Relaxed point defects in MgSc4Pt5 (P4/mmm)

Each is one defect in a periodic cell, named by the atoms that it adds and removes. Nearby atoms may have rearranged, and its site needn't be the most stable one. Unless it was free, the lattice is the bulk crystal's, which may come from another functional.

One Sc vacancy (Mg8Pt40Sc31), relaxed in r2SCAN:
79
Lattice="6.5416 6.5416 0 -6.5416 6.5416 0 0 0 16.1723" pbc="T T T"
Mg 0 0 0.013
Mg -3.271 3.271 0.008
Mg 0 3.263 0.006
Mg 3.271 3.271 0.008
Mg -3.279 6.542 0.006
Mg 0 6.542 0.001
Mg 3.279 6.542 0.006
Mg 0 9.82 0.006
Pt -1.623 4.918 1.546
Pt 1.623 4.918 1.546
Pt -1.623 8.165 1.546
Pt 1.623 8.165 1.546
Pt -1.603 1.603 1.552
Pt 1.603 1.603 1.552
Pt -4.939 4.939 1.552
Pt 4.939 4.939 1.552
Sc -3.271 3.271 3.061
Sc 0 3.281 3.123
Sc 3.271 3.271 3.061
Sc -3.26 6.542 3.123
Sc 0 6.542 3.138
Sc 3.26 6.542 3.123
Sc 0 9.802 3.123
Sc 0 0 3.311
Pt -1.756 1.756 4.659
Pt 1.756 1.756 4.659
Pt -4.786 4.786 4.659
Pt 4.786 4.786 4.659
Pt -1.622 4.92 4.816
Pt 1.622 4.92 4.816
Pt -1.622 8.164 4.816
Pt 1.622 8.164 4.816
Sc 0 3.036 6.44
Sc -3.271 3.271 6.43
Sc 3.271 3.271 6.43
Sc -3.506 6.542 6.44
Sc 0 6.542 6.408
Sc 3.506 6.542 6.44
Sc 0 10.047 6.44
Pt -1.601 4.941 8.009
Pt 1.601 4.941 8.009
Pt -1.601 8.142 8.009
Pt 1.601 8.142 8.009
Pt -1.795 1.795 8.243
Pt 1.795 1.795 8.243
Pt -4.746 4.746 8.243
Pt 4.746 4.746 8.243
Sc 0 0 9.458
Sc 0 3.294 9.733
Sc -3.248 6.542 9.733
Sc 0 6.542 9.708
Sc 3.248 6.542 9.733
Sc 0 9.789 9.733
Sc -3.271 3.271 9.845
Sc 3.271 3.271 9.845
Pt -1.584 1.584 11.393
Pt 1.584 1.584 11.393
Pt -1.613 4.928 11.428
Pt 1.613 4.928 11.428
Pt -4.957 4.957 11.393
Pt 4.957 4.957 11.393
Pt -1.613 8.155 11.428
Pt 1.613 8.155 11.428
Sc 0 0 13.049
Sc -3.271 3.271 13.067
Sc 0 3.263 13.063
Sc 3.271 3.271 13.067
Sc -3.279 6.542 13.063
Sc 0 6.542 13.091
Sc 3.279 6.542 13.063
Sc 0 9.82 13.063
Pt -1.637 1.637 14.619
Pt 1.637 1.637 14.619
Pt -4.904 4.904 14.619
Pt -1.638 4.903 14.634
Pt 1.638 4.903 14.634
Pt 4.904 4.904 14.619
Pt -1.638 8.18 14.634
Pt 1.638 8.18 14.634
